Relaxed structures from a DFT study of interstitial H at the (131) twin boundary in C54 TiSi2

They can include metastable forms and reference structures, such as a clean host or a free molecule. Learned potentials proposed many of the starting structures, and made any amorphous part.

A slab (HSi96Ti48), relaxed in r2SCAN with the first 24 atoms held:
145
Lattice="6.2638 7.4844 0 -3.5063 7.4844 0 0 0 38.73" pbc="T T F"
Si 1.315 4.378 17.936
Si 2.694 11.862 17.936
Ti 0.093 6.913 18.009
Ti 4.978 6.913 18.009
Si -1.007 9.375 18.069
Si 3.877 9.375 18.069
Si -2.359 6.437 18.291
Si 2.526 6.437 18.291
Si 0.026 1.689 18.4
Si 1.405 9.173 18.4
Ti -1.11 4.064 18.481
Ti 0.269 11.548 18.481
Ti 1.395 2.971 20.236
Si 0.334 5.364 20.227
Ti 2.774 10.455 20.236
Si 1.713 12.848 20.227
Si -0.907 8.068 20.274
Si 3.978 8.069 20.274
Si 0.205 0.783 20.758
Ti -2.143 5.876 20.789
Ti 2.742 5.876 20.789
Si 1.584 8.267 20.758
Si -1.062 3.403 20.951
Si 0.317 10.887 20.951
Si 1.093 1.936 6.495
Ti -0.033 4.476 6.538
Si -1.267 6.99 6.533
Si 3.618 6.989 6.533
Si 2.472 9.42 6.495
Ti 1.345 11.96 6.538
Si 1.173 6.692 7.026
Si 2.552 14.176 7.026
Si 2.395 4.012 7.104
Ti 0.053 9.142 7.096
Ti 4.938 9.142 7.096
Si 3.773 11.496 7.104
Si -1.223 5.549 8.694
Si 3.662 5.549 8.694
Si -0.026 2.968 8.813
Ti -2.409 7.976 8.79
Ti 2.476 7.976 8.79
Si 1.352 10.453 8.812
Ti 1.216 5.13 9.306
Si -1.107 10.135 9.293
Si 3.777 10.135 9.293
Ti 2.595 12.615 9.306
Si 0.038 7.598 9.369
Si 4.923 7.598 9.369
Si -0.062 1.495 11.051
Ti -1.227 3.974 11.073
Si -2.403 6.454 11.095
Si 2.482 6.454 11.095
Si 1.316 8.98 11.051
Ti 0.152 11.458 11.073
Si 0.042 6.115 11.611
Si 4.927 6.115 11.611
Ti -1.122 8.592 11.649
Ti 3.763 8.592 11.649
Si 1.215 3.589 11.653
Si 2.594 11.073 11.653
Si 2.49 4.988 13.308
Si 3.869 12.472 13.308
Ti 1.314 7.462 13.361
Ti 6.199 7.462 13.361
Si 0.15 9.936 13.394
Si 5.035 9.936 13.394
Si 1.216 2.11 13.899
Ti 0.051 4.592 13.93
Si 2.595 9.595 13.899
Ti 1.43 12.076 13.93
Si -1.127 7.067 13.966
Si 3.758 7.067 13.966
Ti 2.49 3.461 15.626
Si 0.143 8.468 15.631
Si 5.028 8.468 15.631
Ti 3.869 10.946 15.626
Si 1.339 5.949 15.657
Si 2.718 13.433 15.657
Si 0.044 3.076 16.224
Si -1.095 5.591 16.159
Si 3.79 5.591 16.16
Si 1.423 10.56 16.224
Ti -2.293 8.087 16.256
Ti 2.592 8.088 16.256
Ti 0.247 6.984 22.455
Ti 5.131 6.984 22.455
Si -0.93 9.443 22.5
Si 3.954 9.443 22.499
Si 1.445 4.514 22.566
Si 2.824 11.997 22.565
Ti 0.142 2.383 23.059
Si -1.003 4.841 23.06
Si 3.881 4.842 23.061
Si -2.202 7.376 23.121
Si 2.683 7.375 23.123
Ti 1.52 9.868 23.062
Ti 2.594 3.527 24.827
Si 1.423 5.996 24.794
Si 0.266 8.534 24.845
Si 5.151 8.527 24.838
Ti 3.971 11.011 24.823
Si 2.8 13.477 24.79
Si -2.181 8.865 25.337
Si 2.705 8.864 25.339
Si 0.152 3.91 25.405
Ti -1.022 6.395 25.373
Ti 3.865 6.393 25.38
Si 1.532 11.398 25.416
Si -1.115 2.519 27.069
Si 2.591 5.048 27.131
Si -2.295 5.05 27.121
Ti -3.456 7.522 27.08
Ti 1.431 7.524 27.084
Si 0.265 10.008 27.078
Si 0.148 5.39 27.633
Ti 1.325 2.905 27.654
Si -1.017 7.921 27.685
Si 3.872 7.916 27.687
Ti 2.714 10.392 27.652
Si 1.526 12.87 27.655
Si 2.583 6.553 29.35
Si 0.061 1.583 29.443
Ti -1.111 4.061 29.42
Si -2.299 6.538 29.361
Si 1.45 9.078 29.436
Ti 0.271 11.574 29.494
Ti 0.14 6.916 29.918
Si -0.977 9.391 29.916
Si 3.905 9.388 29.917
Si 1.32 4.494 30.021
Ti 5.026 6.9 29.963
Si 2.729 11.964 30.05
Si 0.072 2.943 31.621
Ti -2.284 8.081 31.646
Ti 2.598 8.07 31.631
Si 1.473 10.39 31.624
Si -1.171 5.647 31.696
Si 3.657 5.671 31.762
Ti 2.532 3.434 32.173
Si 1.225 5.97 32.182
Si 0.136 8.334 32.234
Ti 3.905 10.897 32.203
Si 2.7 13.412 32.241
Si 5.015 8.339 32.254
H 3.635 4.699 33.072

A slab (HSi96Ti48), relaxed in r2SCAN with the first 24 atoms held:
145
Lattice="6.2638 7.4844 0 -3.5063 7.4844 0 0 0 38.73" pbc="T T F"
Si 1.315 4.378 17.936
Si 2.694 11.862 17.936
Ti 0.093 6.913 18.009
Ti 4.978 6.913 18.009
Si -1.007 9.375 18.069
Si 3.877 9.375 18.069
Si -2.359 6.437 18.291
Si 2.526 6.437 18.291
Si 0.026 1.689 18.4
Si 1.405 9.173 18.4
Ti -1.11 4.064 18.481
Ti 0.269 11.548 18.481
Ti 1.395 2.971 20.236
Si 0.334 5.364 20.227
Ti 2.774 10.455 20.236
Si 1.713 12.848 20.227
Si -0.907 8.068 20.274
Si 3.978 8.069 20.274
Si 0.205 0.783 20.758
Ti -2.143 5.876 20.789
Ti 2.742 5.876 20.789
Si 1.584 8.267 20.758
Si -1.062 3.403 20.951
Si 0.317 10.887 20.951
Si 1.095 1.934 6.495
Ti -0.031 4.474 6.538
Si -1.265 6.988 6.533
Si 3.62 6.988 6.534
Si 2.474 9.418 6.495
Ti 1.347 11.958 6.538
Si 1.175 6.69 7.026
Si 2.554 14.174 7.026
Si 2.397 4.01 7.105
Ti 0.056 9.14 7.096
Ti 4.941 9.14 7.096
Si 3.775 11.494 7.105
Si -1.221 5.547 8.695
Si 3.664 5.547 8.695
Si -0.025 2.967 8.813
Ti -2.407 7.974 8.791
Ti 2.478 7.974 8.791
Si 1.354 10.451 8.813
Ti 1.218 5.129 9.306
Si -1.106 10.133 9.293
Si 3.779 10.133 9.293
Ti 2.596 12.613 9.306
Si 0.04 7.596 9.37
Si 4.925 7.596 9.37
Si -0.061 1.494 11.052
Ti -1.225 3.972 11.074
Si -2.402 6.453 11.096
Si 2.483 6.453 11.096
Si 1.318 8.978 11.052
Ti 0.153 11.456 11.074
Si 0.044 6.114 11.611
Si 4.929 6.114 11.611
Ti -1.12 8.59 11.649
Ti 3.765 8.59 11.649
Si 1.217 3.587 11.653
Si 2.595 11.072 11.653
Si 2.491 4.987 13.308
Si 3.87 12.471 13.308
Ti 1.315 7.461 13.361
Ti 6.2 7.461 13.362
Si 0.151 9.935 13.395
Si 5.036 9.935 13.395
Si 1.217 2.109 13.899
Ti 0.052 4.591 13.931
Si 2.596 9.594 13.899
Ti 1.431 12.075 13.931
Si -1.126 7.066 13.966
Si 3.759 7.066 13.966
Ti 2.491 3.461 15.626
Si 0.143 8.467 15.631
Si 5.028 8.467 15.632
Ti 3.87 10.945 15.626
Si 1.34 5.949 15.657
Si 2.718 13.433 15.658
Si 0.044 3.075 16.224
Si -1.094 5.59 16.16
Si 3.791 5.59 16.16
Si 1.423 10.56 16.224
Ti -2.293 8.087 16.256
Ti 2.592 8.087 16.256
Ti 0.248 6.984 22.455
Ti 5.132 6.983 22.454
Si -0.929 9.443 22.5
Si 3.956 9.442 22.499
Si 1.447 4.512 22.565
Si 2.826 11.996 22.565
Ti 0.143 2.383 23.06
Si -1.001 4.841 23.06
Si 3.883 4.842 23.062
Si -2.201 7.377 23.122
Si 2.684 7.375 23.123
Ti 1.522 9.868 23.061
Ti 2.598 3.526 24.825
Si 1.426 5.995 24.796
Si 0.269 8.531 24.844
Si 5.153 8.529 24.841
Ti 3.975 11.011 24.822
Si 2.802 13.477 24.793
Si -2.178 8.863 25.336
Si 2.708 8.865 25.338
Si 0.155 3.908 25.405
Ti -1.018 6.392 25.372
Ti 3.868 6.391 25.379
Si 1.536 11.396 25.412
Si -1.113 2.52 27.068
Si -2.288 5.049 27.124
Si 2.594 5.047 27.128
Ti -3.455 7.525 27.082
Ti 1.433 7.526 27.083
Si 0.267 10.01 27.075
Si 0.156 5.39 27.636
Ti 1.331 2.906 27.654
Si -1.014 7.921 27.687
Si 3.873 7.917 27.686
Ti 2.713 10.394 27.66
Si 1.531 12.868 27.653
Si 0.069 1.59 29.437
Ti -1.107 4.068 29.427
Si -2.285 6.528 29.357
Si 2.605 6.531 29.363
Si 1.453 9.041 29.402
Ti 0.281 11.553 29.492
Ti 0.155 6.905 29.922
Ti 5.045 6.916 29.927
Si -0.968 9.376 29.912
Si 3.903 9.397 29.92
Si 1.329 4.484 30.036
Si 2.729 11.981 30.084
Si 0.05 2.937 31.618
Ti -2.287 8.084 31.631
Ti 2.594 8.073 31.62
Si -1.178 5.665 31.724
Si 3.708 5.698 31.72
Si 1.45 10.367 31.702
Ti 2.534 3.436 32.163
Si 1.263 5.923 32.199
Si 5.013 8.333 32.231
Ti 3.911 10.888 32.224
Si 0.132 8.263 32.257
Si 2.649 13.414 32.253
H 0.687 10.953 33.022
